Relaxed point defects in Zn2GeO4 (P4122)

Each is one defect in a periodic cell, named by the atoms that it adds and removes. Nearby atoms may have rearranged, and its site needn't be the most stable one. Unless it was free, the lattice is the bulk crystal's, which may come from another functional.

One Zn vacancy (Ge40O160Zn79, charge -2), relaxed in r2SCAN:
279
Lattice="5.9345 11.8691 -8.2563 5.9345 11.8691 8.2563 11.8691 -5.9345 -8.2563" pbc="T T T"
Zn 16.524 5.96 -14.592
O 17.585 7.544 -14.225
O 16.202 3.068 -12.539
O 16.183 9.051 -12.523
Ge 14.852 4.481 -12.406
O 16.211 5.736 -12.362
O 13.478 5.756 -12.416
Zn 17.798 10.418 -12.395
O 13.46 9.023 -12.225
Zn 16.323 7.433 -11.41
O 14.728 4.335 -10.482
O 14.714 10.283 -10.469
Zn 13.31 -0.013 -10.314
O 12.063 1.609 -10.348
Ge 13.347 2.973 -10.327
O 12.061 4.336 -10.297
Zn 13.319 5.943 -10.334
O 12.059 7.54 -10.344
O 17.988 7.546 -10.347
Ge 13.338 8.911 -10.323
Ge 19.275 8.905 -10.32
O 12.044 10.266 -10.283
O 17.994 10.27 -10.29
Zn 19.237 11.873 -10.324
O 14.729 1.609 -10.163
O 14.734 7.549 -10.17
O 20.659 13.473 -10.166
Zn 10.386 4.445 -9.29
Zn 16.312 4.445 -9.297
Zn 10.347 10.408 -9.279
Zn 16.31 10.382 -9.297
O 13.473 2.86 -8.415
O 7.535 8.774 -8.412
O 13.474 8.795 -8.413
O 19.41 14.732 -8.413
O 10.265 0.189 -8.291
Zn 11.869 1.425 -8.261
Ge 14.833 1.466 -8.256
O 10.267 6.122 -8.281
O 16.198 6.121 -8.281
Ge 8.901 7.406 -8.258
Zn 11.868 7.378 -8.262
Ge 14.839 7.409 -8.264
Zn 17.802 7.372 -8.259
O 10.28 12.076 -8.273
O 16.2 12.063 -8.286
Zn 11.852 13.32 -8.26
Ge 14.836 13.347 -8.257
Zn 17.807 13.313 -8.257
Ge 20.774 13.342 -8.257
O 13.473 0.189 -8.221
O 13.474 6.126 -8.237
O 7.597 11.997 -8.229
O 13.472 12.069 -8.228
O 19.409 12.059 -8.232
O 10.264 2.86 -8.102
O 16.197 2.858 -8.102
O 10.263 8.793 -8.1
O 16.2 8.797 -8.103
O 16.201 14.734 -8.103
O 22.139 14.712 -8.103
Zn 13.343 -1.535 -7.242
Zn 7.427 4.44 -7.224
Zn 13.361 4.447 -7.233
Zn 7.433 10.393 -7.238
Zn 13.359 10.387 -7.23
Zn 19.3 10.38 -7.218
Zn 19.328 16.348 -7.236
O 14.944 7.543 -6.354
O 9.009 1.611 -6.349
O 14.945 1.606 -6.348
O 9.015 7.532 -6.347
O 9.022 13.476 -6.336
O 14.953 13.481 -6.349
O 20.882 13.464 -6.349
Ge 10.434 -3.003 -6.224
O 11.685 -1.596 -6.213
Zn 10.428 -0.016 -6.199
O 11.677 1.604 -6.169
Ge 10.398 2.965 -6.193
O 11.683 4.33 -6.222
Zn 10.438 5.935 -6.195
Zn 16.372 5.941 -6.188
O 5.744 7.525 -6.167
O 11.685 7.541 -6.169
O 17.621 7.545 -6.168
Ge 4.463 8.9 -6.192
Ge 10.4 8.904 -6.192
Ge 16.334 8.905 -6.193
O 5.774 10.226 -6.207
O 11.686 10.264 -6.218
O 17.616 10.269 -6.224
Zn 10.424 11.872 -6.21
Zn 16.374 11.871 -6.194
O 11.688 13.477 -6.15
O 17.62 13.479 -6.17
Ge 10.397 14.835 -6.198
Ge 16.342 14.843 -6.195
O 11.688 16.204 -6.206
O 17.628 16.203 -6.225
Zn 16.382 17.809 -6.195
O 9.011 -1.584 -6.026
O 9.014 4.333 -6.037
O 14.941 4.329 -6.042
O 9.018 10.253 -6.028
O 14.945 10.274 -6.045
O 14.953 16.204 -6.037
O 20.892 16.186 -6.04
Zn 7.422 1.49 -5.158
Zn 13.355 1.485 -5.164
Zn 7.422 7.433 -5.166
Zn 13.364 7.432 -5.155
Zn 7.429 13.366 -5.18
Zn 13.363 13.363 -5.163
Zn 19.299 13.37 -5.16
Zn 19.318 19.308 -5.176
O 4.342 3.081 -4.283
O 10.266 3.084 -4.284
O 16.194 3.075 -4.289
O 10.271 9.009 -4.281
O 16.188 9.02 -4.295
O 16.206 14.949 -4.285
O 10.274 14.954 -4.279
O 13.466 5.749 -4.158
O 7.539 5.751 -4.155
O 13.482 11.688 -4.156
O 19.41 11.699 -4.16
O 13.48 17.615 -4.156
Ge 8.905 -1.464 -4.134
Zn 5.932 -1.43 -4.124
O 7.536 -0.178 -4.143
O 10.266 -0.169 -4.096
O 13.472 -0.184 -4.147
Zn 5.931 4.5 -4.126
Ge 8.901 4.468 -4.129
Zn 11.869 4.504 -4.128
Ge 14.831 4.465 -4.132
O 4.334 5.75 -4.109
O 16.184 5.748 -4.112
O 10.262 5.751 -4.105
Zn 5.938 10.448 -4.139
Ge 8.908 10.398 -4.126
Zn 11.876 10.438 -4.134
Ge 14.842 10.4 -4.128
Zn 17.814 10.42 -4.118
O 7.556 11.681 -4.146
O 10.273 11.68 -4.103
O 16.206 11.686 -4.112
Ge 8.902 16.335 -4.128
Ge 14.844 16.335 -4.128
Zn 11.871 16.37 -4.129
Zn 17.817 16.374 -4.136
O 10.265 17.621 -4.098
O 16.205 17.618 -4.102
O 7.543 3.083 -3.973
O 13.465 3.076 -3.979
O 7.545 9.008 -3.967
O 13.469 9.02 -3.975
O 13.482 14.948 -3.972
O 7.554 14.954 -3.961
O 19.412 14.956 -3.976
Zn 4.417 1.498 -3.074
Zn 10.377 1.496 -3.094
Zn 4.441 7.422 -3.099
Zn 10.378 7.427 -3.092
Zn 16.308 7.429 -3.074
Zn 10.376 13.36 -3.104
Zn 16.321 13.354 -3.097
Zn 10.381 19.301 -3.093
Zn 16.317 19.303 -3.097
O 18.02 7.542 -2.281
O 2.856 4.348 -2.226
O 8.793 4.338 -2.22
O 14.718 4.325 -2.231
O 8.798 10.263 -2.215
O 14.729 10.273 -2.223
O 8.795 16.207 -2.212
O 14.731 16.2 -2.219
Zn 7.359 0.004 -2.061
O 6.125 1.613 -2.099
O 12.056 1.613 -2.086
Ge 7.402 2.974 -2.062
Ge 13.341 2.974 -2.065
Zn 7.365 5.938 -2.064
O 6.121 7.543 -2.087
O 12.052 7.546 -2.102
Ge 7.406 8.906 -2.062
Ge 13.343 8.905 -2.056
Zn 7.369 11.878 -2.073
Zn 13.314 11.866 -2.063
O 12.058 13.472 -2.092
Ge 13.343 14.834 -2.065
Zn 13.31 17.801 -2.065
O 12.062 19.393 -2.094
Ge 13.341 20.77 -2.066
O 6.119 4.336 -2.033
O 12.054 4.335 -2.043
Zn 13.314 5.945 -2.047
Ge 19.235 8.865 -2.027
O 6.126 10.267 -2.036
O 12.054 10.272 -2.048
O 17.987 10.273 -2.04
O 12.061 16.196 -2.038
O 2.856 1.6 -1.909
O 8.793 1.616 -1.906
O 8.79 7.539 -1.904
O 14.717 7.544 -1.917
O 8.796 13.476 -1.903
O 14.731 13.477 -1.911
O 14.729 19.395 -1.91
Zn 4.416 4.42 -1.025
Zn 10.383 4.455 -1.03
Zn 16.304 4.461 -1.02
Zn 16.327 10.33 -1.009
Zn 10.386 10.379 -1.03
Zn 10.381 16.307 -1.032
O 1.669 2.894 -0.175
O 7.543 2.866 -0.154
O 7.537 8.793 -0.152
O 13.451 8.795 -0.165
O 7.539 14.729 -0.154
O 13.476 14.724 -0.158
Ge 2.894 1.461 0.004
O 4.33 6.121 -0.027
O 7.541 6.124 0.028
O 10.27 6.132 -0.024
O 13.455 6.147 0.019
O 16.138 6.062 -0.022
Zn 5.93 7.368 -0.002
Ge 8.905 7.41 0.004
Zn 11.887 7.397 0.01
Ge 14.908 7.398 0
O 7.537 12.055 0.022
O 10.261 12.056 -0.02
O 13.473 12.056 0.026
Ge 8.898 13.34 0.007
Zn 11.868 13.298 0
Ge 14.839 13.333 -0.001
O 10.264 17.985 -0.031
O 13.478 17.983 0.026
Zn 11.869 19.238 -0.002
O 4.355 2.856 0.169
O 10.26 8.799 0.162
O 16.135 8.828 0.181
O 10.266 14.723 0.159
Zn 7.424 4.448 1.037
Zn 7.427 10.382 1.041
Zn 13.384 10.36 1.033
O 9.012 7.54 1.911
O 14.946 7.536 1.914
O 9.004 13.475 1.915
O 5.744 10.264 2.037
O 11.684 10.271 2.038
O 11.687 16.193 2.036
Zn 4.492 5.929 2.06
O 5.745 7.537 2.088
O 11.676 7.548 2.106
Ge 4.462 8.903 2.064
Ge 10.397 8.912 2.075
Zn 10.426 11.87 2.075
O 11.682 13.472 2.087
Ge 10.395 14.834 2.071
Zn 10.432 17.797 2.061
O 3.079 4.336 2.224
O 9.01 10.268 2.228
O 9.021 16.207 2.216
Zn 7.424 7.429 3.096
Zn 7.414 13.366 3.154
O 10.259 9.02 3.98
Zn 5.933 10.45 4.138
O 7.529 11.671 4.109
Ge 8.897 16.335 4.138
Ge 8.889 10.416 4.151
O 10.264 11.687 4.161
O 7.536 9.003 4.283
O 7.554 14.983 4.271
O 8.779 10.251 6.042
O 6.095 10.226 6.207
Zn 7.219 11.893 6.339
